Relaxed structures from a DFT study of a kink in the step along [011] on the (100) surface of Cu (Fm-3m); unreconstructed, from the vicinal (11 -2 1) surface with kinks 7.6 Å apart and terraces 9.3 Å wide

They can include metastable forms, forms that only their symmetry keeps from distorting, and reference structures, such as a clean host or a free molecule. Many lattices were held, and may come from another functional.

A slab (77 Cu atoms), relaxed in PBEsol:
77
Lattice="7.9816 0 0 1.5963 8.9594 0 0 0 24.1" pbc="T T F"
Cu 1.579 6.179 6.159
Cu 7.192 6.94 6.301
Cu 4.797 7.705 6.431
Cu 2.402 8.476 6.569
Cu 6.388 0.291 6.714
Cu 3.99 1.066 6.86
Cu 1.594 1.846 7.01
Cu 7.181 2.609 7.155
Cu 4.791 3.389 7.314
Cu 2.402 4.186 7.417
Cu 7.977 4.937 7.545
Cu 5.59 5.719 7.713
Cu 3.232 6.511 7.891
Cu 8.791 7.332 8.11
Cu 6.376 8.11 8.259
Cu 3.983 8.898 8.413
Cu 7.979 0.729 8.571
Cu 5.583 1.501 8.722
Cu 3.186 2.292 8.864
Cu 0.799 3.077 9.017
Cu 6.394 3.849 9.167
Cu 3.999 4.624 9.329
Cu 1.606 5.401 9.497
Cu 7.187 6.175 9.657
Cu 4.791 6.96 9.826
Cu 2.402 7.748 9.99
Cu 7.981 8.533 10.149
Cu 3.986 0.361 10.312
Cu 1.595 1.148 10.468
Cu 7.181 1.931 10.631
Cu 4.788 2.708 10.783
Cu 2.397 3.487 10.939
Cu 7.985 4.267 11.092
Cu 5.591 5.042 11.248
Cu 3.198 5.823 11.407
Cu 8.783 6.607 11.566
Cu 6.387 7.389 11.727
Cu 3.992 8.176 11.891
Cu 0 0 12.05
Cu 5.586 0.783 12.209
Cu 3.191 1.571 12.373
Cu 0.795 2.352 12.534
Cu 6.38 3.136 12.693
Cu 3.987 3.917 12.852
Cu 1.593 4.693 13.008
Cu 7.181 5.472 13.161
Cu 4.79 6.251 13.317
Cu 2.397 7.028 13.469
Cu 7.983 7.812 13.632
Cu 5.592 8.599 13.788
Cu 1.597 0.426 13.951
Cu 7.176 1.212 14.11
Cu 4.787 2 14.274
Cu 2.391 2.784 14.443
Cu 7.972 3.558 14.603
Cu 5.579 4.335 14.771
Cu 3.184 5.11 14.933
Cu 8.779 5.883 15.083
Cu 6.392 6.667 15.236
Cu 3.995 7.459 15.378
Cu 1.599 8.23 15.529
Cu 5.595 0.061 15.687
Cu 3.202 0.85 15.841
Cu 0.787 1.628 15.99
Cu 6.346 2.448 16.209
Cu 3.988 3.24 16.387
Cu 1.601 4.023 16.555
Cu 7.176 4.773 16.683
Cu 4.787 5.571 16.786
Cu 2.397 6.35 16.945
Cu 7.984 7.113 17.09
Cu 5.588 7.894 17.24
Cu 3.19 8.668 17.386
Cu 7.176 0.483 17.531
Cu 4.781 1.254 17.669
Cu 2.386 2.019 17.799
Cu 7.999 2.78 17.941

A slab (19 Cu atoms), relaxed in PBEsol:
19
Lattice="2.524 0 0 1.262 9.0125 0 0 0 21" pbc="T T F"
Cu 1.262 4.813 6.127
Cu 1.262 7.253 6.565
Cu 2.524 0.688 7.036
Cu 2.524 3.15 7.45
Cu 2.524 5.662 8.028
Cu 2.524 8.138 8.507
Cu 1.262 1.606 8.974
Cu 1.262 4.061 9.492
Cu 1.262 6.54 10.017
Cu 0 0 10.5
Cu 2.524 2.473 10.983
Cu 2.524 4.952 11.508
Cu 2.524 7.407 12.026
Cu 1.262 0.875 12.493
Cu 1.262 3.351 12.972
Cu 1.262 5.863 13.55
Cu 1.262 8.324 13.964
Cu 2.524 1.76 14.435
Cu 2.524 4.199 14.873

A slab (59 Cu atoms), relaxed in PBEsol:
59
Lattice="7.9816 0 0 1.5963 8.9594 0 0 0 21.2" pbc="T T F"
Cu 2.379 4.257 6.138
Cu 7.993 5.02 6.277
Cu 5.599 5.786 6.413
Cu 3.203 6.554 6.55
Cu 8.785 7.335 6.692
Cu 6.385 8.113 6.845
Cu 3.987 8.889 6.994
Cu 7.975 0.694 7.144
Cu 5.585 1.476 7.297
Cu 3.2 2.269 7.404
Cu 0.793 3.023 7.532
Cu 6.389 3.805 7.694
Cu 4.029 4.591 7.87
Cu 1.607 5.411 8.088
Cu 7.177 6.192 8.237
Cu 4.782 6.979 8.389
Cu 2.394 7.766 8.547
Cu 7.978 8.541 8.697
Cu 3.985 0.374 8.844
Cu 1.595 1.158 8.996
Cu 7.188 1.936 9.15
Cu 4.795 2.712 9.311
Cu 2.402 3.486 9.482
Cu 7.983 4.262 9.642
Cu 5.587 5.045 9.805
Cu 3.199 5.831 9.97
Cu 8.779 6.614 10.133
Cu 6.38 7.397 10.29
Cu 3.99 8.181 10.446
Cu 0 0 10.6
Cu 5.588 0.779 10.754
Cu 3.198 1.562 10.91
Cu 0.799 2.345 11.067
Cu 6.379 3.128 11.23
Cu 3.991 3.914 11.395
Cu 1.595 4.697 11.558
Cu 7.176 5.473 11.718
Cu 4.783 6.248 11.889
Cu 2.39 7.024 12.05
Cu 7.983 7.801 12.204
Cu 5.593 8.586 12.356
Cu 1.6 0.418 12.503
Cu 7.184 1.193 12.653
Cu 4.795 1.981 12.811
Cu 2.401 2.767 12.963
Cu 7.971 3.548 13.112
Cu 5.549 4.369 13.33
Cu 3.189 5.155 13.506
Cu 8.785 5.936 13.668
Cu 6.378 6.691 13.796
Cu 3.993 7.484 13.903
Cu 1.603 8.265 14.056
Cu 5.591 0.071 14.206
Cu 3.193 0.846 14.355
Cu 0.793 1.624 14.508
Cu 6.375 2.406 14.65
Cu 3.979 3.173 14.787
Cu 1.585 3.94 14.923
Cu 7.199 4.702 15.062
